Relaxed structures: P63/mmc Mg(0001) on Cmcm CrB(010)

15 cells of Mg(0001) on 15 of CrB(010), with [11-20] along [301]; the film is strained by +1.1% and −2.6% in the plane and +0.4% along its normal. The learned potential PET-MAD placed the film on the substrate, for up to three pairs of terminations. DFT then relaxed up to 6 Å on each side of the interface, with the rest of the substrate held and the rest of the film rigid, and the same atoms of each slab alone.

The interface (B90Cr90Mg75), relaxed in r2SCAN+rVV10:
255
Lattice="2.8986 8.714 0 -14.493 0 0 0 0 35.84" pbc="T T F"
Cr -12.32 2.903 6.774
Cr -9.421 2.903 6.774
Cr -6.523 2.903 6.774
Cr -3.624 2.903 6.774
Cr -0.726 2.903 6.774
Cr -12.32 5.808 6.774
Cr -9.421 5.808 6.774
Cr -6.523 5.808 6.774
Cr -3.624 5.808 6.774
Cr -0.726 5.808 6.774
Cr -9.421 8.712 6.774
Cr -6.523 8.712 6.774
Cr -3.624 8.712 6.774
Cr -0.726 8.712 6.774
Cr 2.173 8.712 6.774
B -13.768 1.45 7.204
B -10.869 1.45 7.204
B -7.971 1.45 7.204
B -5.072 1.45 7.204
B -2.173 1.45 7.204
B -10.869 4.355 7.204
B -7.971 4.355 7.204
B -5.072 4.355 7.204
B -2.173 4.355 7.204
B 0.725 4.355 7.204
B -10.869 7.259 7.204
B -7.971 7.259 7.204
B -5.072 7.259 7.204
B -2.173 7.259 7.204
B 0.725 7.259 7.204
B -12.319 1.452 8.29
B -9.421 1.452 8.29
B -6.522 1.452 8.29
B -3.623 1.452 8.29
B -0.725 1.452 8.29
B -12.319 4.357 8.29
B -9.421 4.357 8.29
B -6.522 4.357 8.29
B -3.623 4.357 8.29
B -0.725 4.357 8.29
B -9.421 7.261 8.29
B -6.522 7.261 8.29
B -3.623 7.261 8.29
B -0.725 7.261 8.29
B 2.174 7.261 8.29
Cr -13.767 0.002 8.935
Cr -10.869 0.002 8.935
Cr -7.97 0.002 8.935
Cr -5.071 0.002 8.935
Cr -2.173 0.002 8.935
Cr -10.869 2.907 8.935
Cr -7.97 2.907 8.935
Cr -5.072 2.907 8.935
Cr -2.173 2.907 8.935
Cr 0.726 2.907 8.935
Cr -10.869 5.811 8.935
Cr -7.97 5.811 8.935
Cr -5.071 5.811 8.935
Cr -2.173 5.811 8.935
Cr 0.726 5.811 8.935
Cr -12.318 1.453 10.539
Cr -9.419 1.453 10.539
Cr -6.521 1.453 10.539
Cr -3.622 1.453 10.539
Cr -0.724 1.453 10.539
Cr -12.318 4.357 10.539
Cr -9.419 4.357 10.539
Cr -6.521 4.357 10.539
Cr -3.622 4.357 10.539
Cr -0.724 4.357 10.539
Cr -9.419 7.262 10.539
Cr -6.521 7.262 10.539
Cr -3.622 7.262 10.539
Cr -0.724 7.262 10.539
Cr 2.175 7.262 10.539
B -13.768 0 11.162
B -10.87 0 11.162
B -7.971 0 11.162
B -5.073 0 11.162
B -2.174 0 11.162
B -10.87 2.905 11.162
B -7.971 2.905 11.162
B -5.073 2.905 11.162
B -2.174 2.905 11.162
B 0.725 2.905 11.162
B -10.87 5.809 11.162
B -7.971 5.809 11.162
B -5.073 5.809 11.162
B -2.174 5.809 11.162
B 0.725 5.809 11.162
B -12.319 0 12.178
B -9.421 0 12.178
B -6.522 0 12.178
B -3.623 0 12.178
B -0.725 0 12.178
B -12.319 2.905 12.178
B -9.421 2.905 12.178
B -6.522 2.905 12.178
B -3.623 2.905 12.178
B -0.725 2.905 12.178
B -12.319 5.809 12.178
B -9.421 5.809 12.178
B -6.522 5.809 12.178
B -3.623 5.809 12.178
B -0.725 5.809 12.178
Cr -13.768 1.452 12.811
Cr -10.869 1.453 12.811
Cr -7.97 1.453 12.811
Cr -5.073 1.452 12.811
Cr -2.175 1.452 12.811
Cr -10.87 4.357 12.81
Cr -7.971 4.358 12.81
Cr -5.072 4.357 12.811
Cr -2.174 4.356 12.81
Cr 0.725 4.356 12.81
Cr -10.87 7.262 12.81
Cr -7.971 7.263 12.811
Cr -5.072 7.263 12.811
Cr -2.175 7.262 12.811
Cr 0.724 7.261 12.81
Cr -12.318 0.001 14.413
Cr -9.419 0.004 14.414
Cr -6.521 0.001 14.415
Cr -12.321 2.905 14.414
Cr -9.422 2.91 14.414
Cr -6.522 2.909 14.416
Cr -3.626 2.903 14.416
Cr -0.727 2.901 14.415
Cr -12.318 5.807 14.414
Cr -9.418 5.812 14.414
Cr -6.519 5.814 14.416
Cr -3.622 5.808 14.416
Cr -0.724 5.804 14.415
Cr -0.726 8.71 14.415
Cr 2.173 8.71 14.413
B -13.771 1.449 15.075
B -2.177 1.446 15.075
B -10.871 1.456 15.074
B -7.972 1.459 15.075
B -5.074 1.453 15.076
B -10.87 4.36 15.074
B -7.97 4.365 15.076
B -5.072 4.36 15.078
B -2.176 4.351 15.077
B 0.723 4.351 15.075
B -10.867 7.261 15.074
B -7.968 7.267 15.076
B -5.07 7.265 15.077
B -2.173 7.257 15.076
B 0.725 7.255 15.074
B -3.627 1.447 16.105
B -0.729 1.445 16.104
B -12.322 1.453 16.101
B -9.421 1.461 16.099
B -6.524 1.457 16.099
B -0.727 4.348 16.103
B -12.32 4.354 16.101
B -9.419 4.364 16.102
B -6.521 4.364 16.107
B -3.624 4.355 16.109
B -9.417 7.266 16.104
B -6.517 7.27 16.106
B -3.621 7.262 16.101
B -0.724 7.253 16.099
B 2.175 7.256 16.101
Cr -10.87 0.008 16.627
Cr -7.971 0.008 16.628
Cr -10.876 2.91 16.627
Cr -7.973 2.919 16.628
Cr -5.076 2.908 16.63
Cr -2.184 2.892 16.628
Cr 0.715 2.895 16.628
Cr -10.862 5.813 16.627
Cr -7.962 5.822 16.629
Cr -5.068 5.813 16.631
Cr -2.172 5.799 16.631
Cr 0.73 5.799 16.628
Cr -10.871 8.71 16.627
Cr -2.173 8.712 16.627
Cr 0.724 8.704 16.626
Mg -3.722 1.384 18.584
Mg -0.8 1.411 18.588
Mg -12.381 1.475 18.578
Mg -9.492 1.527 18.56
Mg -6.619 1.476 18.556
Mg -12.324 4.343 18.578
Mg -3.613 4.338 18.598
Mg -0.708 4.306 18.579
Mg -9.444 4.396 18.58
Mg -6.542 4.4 18.595
Mg -0.647 7.185 18.558
Mg 2.238 7.215 18.579
Mg -9.344 7.286 18.59
Mg -6.422 7.339 18.59
Mg -3.52 7.28 18.562
Mg 0.247 2.642 21.24
Mg -11.176 3.007 21.21
Mg -8.145 3.475 21.237
Mg 0.979 5.602 21.207
Mg -10.467 5.97 21.232
Mg -2.038 5.041 21.291
Mg -7.388 6.416 21.31
Mg -12.265 0.143 21.369
Mg -9.155 0.61 21.393
Mg -2.85 2.109 21.357
Mg -5.101 4.222 21.366
Mg -4.249 7.139 21.448
Mg -1.085 7.927 21.418
Mg 2.016 8.477 21.367
Mg -6.011 1.323 21.464
Mg -2.554 0.194 23.938
Mg -13.955 0.775 23.938
Mg -10.863 1.356 23.938
Mg -7.771 1.937 23.938
Mg -4.68 2.518 23.938
Mg -1.588 3.099 23.938
Mg -12.989 3.68 23.938
Mg -9.897 4.261 23.938
Mg -6.805 4.841 23.938
Mg -3.713 5.422 23.938
Mg -0.622 6.003 23.938
Mg -12.023 6.584 23.938
Mg -8.931 7.165 23.938
Mg -5.839 7.746 23.938
Mg -2.747 8.327 23.938
Mg -12.26 0.204 26.541
Mg -9.168 0.785 26.541
Mg -6.076 1.366 26.541
Mg -2.985 1.947 26.541
Mg 0.107 2.528 26.541
Mg -11.294 3.108 26.541
Mg -8.202 3.689 26.541
Mg -5.11 4.27 26.541
Mg -2.018 4.851 26.541
Mg 1.074 5.432 26.541
Mg -10.328 6.013 26.541
Mg -7.236 6.594 26.541
Mg -4.144 7.175 26.541
Mg -1.052 7.756 26.541
Mg 2.04 8.337 26.541
Mg -2.555 0.193 29.167
Mg -13.957 0.774 29.167
Mg -10.865 1.355 29.167
Mg -7.773 1.936 29.167
Mg -4.681 2.517 29.167
Mg -1.589 3.098 29.167
Mg -12.99 3.679 29.167
Mg -9.899 4.26 29.167
Mg -6.807 4.841 29.167
Mg -3.715 5.422 29.167
Mg -0.623 6.003 29.167
Mg -12.024 6.584 29.167
Mg -8.932 7.165 29.167
Mg -5.841 7.746 29.167
Mg -2.749 8.326 29.167

The strained slab of P63/mmc Mg(0001) alone (Mg75), relaxed in r2SCAN+rVV10:
75
Lattice="2.8986 8.714 0 -14.493 0 0 0 0 24" pbc="T T F"
Mg -2.551 0.188 6.774
Mg -13.951 0.767 6.774
Mg -10.861 1.35 6.775
Mg -7.766 1.929 6.785
Mg -4.678 2.511 6.774
Mg -1.585 3.091 6.776
Mg -12.987 3.674 6.775
Mg -9.892 4.254 6.775
Mg -6.803 4.837 6.773
Mg -3.714 5.418 6.775
Mg -0.619 5.996 6.773
Mg -12.02 6.577 6.775
Mg -8.928 7.16 6.775
Mg -5.837 7.74 6.778
Mg -2.742 8.318 6.775
Mg -12.264 0.203 9.4
Mg -9.174 0.784 9.403
Mg -6.08 1.365 9.396
Mg -2.989 1.947 9.4
Mg 0.104 2.526 9.401
Mg -11.298 3.109 9.399
Mg -8.206 3.689 9.401
Mg -5.114 4.27 9.399
Mg -2.022 4.852 9.399
Mg 1.069 5.431 9.4
Mg -10.331 6.013 9.401
Mg -7.24 6.593 9.4
Mg -4.147 7.175 9.402
Mg -1.054 7.756 9.4
Mg 2.036 8.336 9.399
Mg -2.546 0.187 11.998
Mg -13.947 0.768 11.998
Mg -10.855 1.349 11.998
Mg -7.763 1.93 11.998
Mg -4.671 2.511 11.998
Mg -1.58 3.092 11.998
Mg -12.981 3.673 11.998
Mg -9.889 4.254 11.998
Mg -6.797 4.835 11.998
Mg -3.705 5.416 11.998
Mg -0.613 5.997 11.998
Mg -12.014 6.578 11.998
Mg -8.923 7.159 11.998
Mg -5.831 7.739 11.998
Mg -2.739 8.32 11.998
Mg -12.252 0.197 14.601
Mg -9.16 0.778 14.601
Mg -6.068 1.359 14.601
Mg -2.976 1.94 14.601
Mg 0.116 2.521 14.601
Mg -11.286 3.102 14.601
Mg -8.194 3.683 14.601
Mg -5.102 4.264 14.601
Mg -2.01 4.845 14.601
Mg 1.082 5.426 14.601
Mg -10.319 6.007 14.601
Mg -7.227 6.588 14.601
Mg -4.136 7.168 14.601
Mg -1.044 7.749 14.601
Mg 2.048 8.33 14.601
Mg -2.547 0.187 17.227
Mg -13.948 0.768 17.227
Mg -10.857 1.349 17.227
Mg -7.765 1.93 17.227
Mg -4.673 2.51 17.227
Mg -1.581 3.091 17.227
Mg -12.982 3.672 17.227
Mg -9.89 4.253 17.227
Mg -6.799 4.834 17.227
Mg -3.707 5.415 17.227
Mg -0.615 5.996 17.227
Mg -12.016 6.577 17.227
Mg -8.924 7.158 17.227
Mg -5.832 7.739 17.227
Mg -2.74 8.32 17.227

The interface (B90Cr90Mg75), relaxed in r2SCAN+rVV10:
255
Lattice="2.8986 8.714 0 -14.493 0 0 0 0 35.84" pbc="T T F"
B -12.317 0 6.6
B -9.418 0 6.6
B -6.52 0 6.6
B -3.621 0 6.6
B -0.722 0 6.6
B -12.317 2.905 6.6
B -9.418 2.905 6.6
B -6.52 2.905 6.6
B -3.621 2.905 6.6
B -0.722 2.905 6.6
B -12.317 5.809 6.6
B -9.418 5.809 6.6
B -6.52 5.809 6.6
B -3.621 5.809 6.6
B -0.722 5.809 6.6
Cr -13.766 1.452 6.951
Cr -10.868 1.452 6.951
Cr -7.969 1.452 6.951
Cr -5.07 1.452 6.951
Cr -2.172 1.452 6.951
Cr -10.868 4.357 6.951
Cr -7.969 4.357 6.951
Cr -5.07 4.357 6.951
Cr -2.172 4.357 6.951
Cr 0.727 4.357 6.951
Cr -10.868 7.262 6.951
Cr -7.969 7.262 6.951
Cr -5.07 7.262 6.951
Cr -2.172 7.262 6.951
Cr 0.727 7.262 6.951
Cr -12.319 2.903 8.677
Cr -9.42 2.903 8.677
Cr -6.522 2.903 8.677
Cr -3.623 2.903 8.677
Cr -0.725 2.903 8.677
Cr -12.319 5.808 8.677
Cr -9.42 5.808 8.677
Cr -6.522 5.808 8.677
Cr -3.623 5.808 8.677
Cr -0.725 5.808 8.677
Cr -9.42 8.712 8.677
Cr -6.522 8.712 8.677
Cr -3.623 8.712 8.677
Cr -0.725 8.712 8.677
Cr 2.174 8.712 8.677
B -13.769 1.451 9.228
B -10.87 1.451 9.228
B -7.972 1.451 9.228
B -5.073 1.451 9.228
B -2.174 1.451 9.228
B -10.87 4.356 9.228
B -7.972 4.356 9.228
B -5.073 4.356 9.228
B -2.174 4.356 9.228
B 0.724 4.356 9.228
B -10.87 7.26 9.228
B -7.971 7.26 9.228
B -5.073 7.26 9.228
B -2.174 7.26 9.228
B 0.724 7.26 9.228
B -12.32 1.452 10.286
B -9.421 1.452 10.286
B -6.522 1.452 10.286
B -3.624 1.452 10.286
B -0.725 1.452 10.286
B -12.32 4.357 10.286
B -9.421 4.357 10.286
B -6.522 4.357 10.286
B -3.624 4.357 10.286
B -0.725 4.357 10.286
B -9.421 7.261 10.286
B -6.522 7.261 10.286
B -3.624 7.261 10.286
B -0.725 7.261 10.286
B 2.173 7.261 10.286
Cr -13.768 0 10.903
Cr -10.87 0 10.903
Cr -7.971 0 10.903
Cr -5.073 0 10.903
Cr -2.174 0 10.903
Cr -10.87 2.905 10.903
Cr -7.971 2.905 10.903
Cr -5.073 2.905 10.903
Cr -2.174 2.905 10.903
Cr 0.725 2.905 10.903
Cr -10.87 5.809 10.903
Cr -7.971 5.809 10.903
Cr -5.073 5.809 10.903
Cr -2.174 5.809 10.903
Cr 0.725 5.809 10.903
Cr -6.523 1.447 12.537
Cr -3.631 1.447 12.524
Cr -12.317 1.46 12.52
Cr -9.418 1.455 12.53
Cr -0.724 1.455 12.516
Cr -12.321 4.354 12.527
Cr -9.422 4.35 12.519
Cr -6.522 4.355 12.516
Cr -3.617 4.362 12.524
Cr -0.724 4.36 12.533
Cr -9.421 7.263 12.505
Cr -6.517 7.27 12.513
Cr -3.618 7.266 12.53
Cr -0.732 7.256 12.528
Cr 2.17 7.254 12.511
B -13.767 0.003 13.14
B -2.168 2.91 13.149
B -10.872 5.8 13.149
B -7.973 5.808 13.14
B 0.723 8.707 13.146
B -10.868 0.011 13.151
B -7.97 0.006 13.172
B -10.87 2.904 13.168
B -7.977 2.897 13.164
B -5.078 2.9 13.151
B 0.729 2.911 13.163
B -5.071 5.816 13.15
B -2.172 5.812 13.176
B 0.723 5.802 13.167
B -2.177 8.71 13.177
B -12.319 0.003 14.186
B -9.421 0.005 14.203
B -6.522 0 14.216
B -12.318 2.906 14.21
B -9.424 2.905 14.21
B -6.526 2.905 14.184
B -3.622 2.905 14.152
B -0.721 2.905 14.188
B -12.319 5.805 14.201
B -9.422 5.809 14.185
B -6.525 5.817 14.179
B -3.625 5.815 14.198
B -0.725 5.807 14.214
B -0.722 8.706 14.194
B 2.176 8.707 14.178
Cr -2.172 1.446 14.746
Cr -7.978 4.361 14.748
Cr -10.869 7.259 14.716
Cr -7.972 7.266 14.717
Cr -13.763 1.45 14.751
Cr -10.868 1.452 14.778
Cr -7.974 1.455 14.81
Cr -5.073 1.453 14.81
Cr -10.872 4.359 14.772
Cr -5.076 4.361 14.752
Cr -2.173 4.355 14.806
Cr 0.727 4.356 14.799
Cr -5.072 7.267 14.764
Cr -2.173 7.26 14.805
Cr 0.723 7.256 14.754
Cr -3.627 2.9 16.337
Cr -6.512 2.926 16.431
Cr -0.745 2.876 16.446
Cr -3.601 0.004 16.485
Cr -12.333 2.891 16.535
Cr -9.411 2.924 16.533
Cr -9.413 5.825 16.522
Cr -6.526 5.821 16.462
Cr -3.647 5.795 16.494
Cr -9.425 8.709 16.514
Cr 2.176 8.702 16.465
Cr -9.409 0.014 16.552
Cr -6.49 0.029 16.555
Cr -12.325 5.803 16.565
Cr -0.754 5.775 16.571
B -10.871 7.266 16.71
B -7.965 7.264 16.716
B -13.795 1.442 16.828
B -2.189 1.462 16.833
B -5.07 4.335 16.849
B -7.949 4.368 16.816
B -5.067 7.25 16.835
B 0.723 7.271 16.806
B -10.884 1.452 16.889
B 0.715 4.34 16.949
B -10.855 4.363 16.864
B -2.173 7.262 16.945
B -7.958 1.472 16.989
B -5.038 1.506 17.019
B -2.213 4.3 17
Mg -3.599 2.941 18.928
Mg -10.923 7.041 18.937
Mg -7.867 7.526 18.942
Mg -4.664 0.011 18.976
Mg -1.498 0.698 18.968
Mg -12.809 1.279 18.951
Mg -9.732 1.682 18.967
Mg -6.677 2.213 18.984
Mg -0.501 3.66 18.97
Mg -11.937 4.163 18.952
Mg -8.855 4.575 18.954
Mg -5.668 5.209 18.973
Mg -2.536 5.859 18.972
Mg 0.52 6.473 18.962
Mg -4.82 8.133 18.976
Mg -14.267 0.054 21.507
Mg -11.174 0.597 21.534
Mg -4.98 1.798 21.527
Mg -1.896 2.401 21.509
Mg -13.304 2.958 21.518
Mg -10.221 3.496 21.517
Mg -7.112 4.089 21.512
Mg -4.012 4.701 21.512
Mg -0.924 5.308 21.542
Mg -12.332 5.864 21.523
Mg -9.249 6.401 21.517
Mg -6.159 6.995 21.534
Mg -3.075 7.601 21.535
Mg 0.019 8.204 21.513
Mg -8.076 1.191 21.557
Mg -4.562 0.034 24.094
Mg -1.471 0.614 24.094
Mg -12.872 1.195 24.094
Mg -9.78 1.776 24.094
Mg -6.688 2.357 24.094
Mg -3.596 2.938 24.094
Mg -0.504 3.519 24.094
Mg -11.906 4.1 24.094
Mg -8.814 4.681 24.094
Mg -5.722 5.262 24.094
Mg -2.63 5.843 24.094
Mg 0.462 6.424 24.094
Mg -10.939 7.005 24.094
Mg -7.848 7.586 24.094
Mg -4.756 8.167 24.094
Mg -14.268 0.043 26.697
Mg -11.177 0.624 26.697
Mg -8.085 1.205 26.697
Mg -4.993 1.786 26.697
Mg -1.901 2.367 26.697
Mg -13.302 2.948 26.697
Mg -10.21 3.529 26.697
Mg -7.119 4.11 26.697
Mg -4.027 4.691 26.697
Mg -0.935 5.272 26.697
Mg -12.336 5.853 26.697
Mg -9.244 6.434 26.697
Mg -6.152 7.015 26.697
Mg -3.061 7.596 26.697
Mg 0.031 8.177 26.697
Mg -4.564 0.033 29.323
Mg -1.472 0.614 29.323
Mg -12.873 1.195 29.323
Mg -9.781 1.776 29.323
Mg -6.69 2.357 29.323
Mg -3.598 2.938 29.323
Mg -0.506 3.518 29.323
Mg -11.907 4.099 29.323
Mg -8.815 4.68 29.323
Mg -5.723 5.261 29.323
Mg -2.632 5.842 29.323
Mg 0.46 6.423 29.323
Mg -10.941 7.004 29.323
Mg -7.849 7.585 29.323
Mg -4.757 8.166 29.323
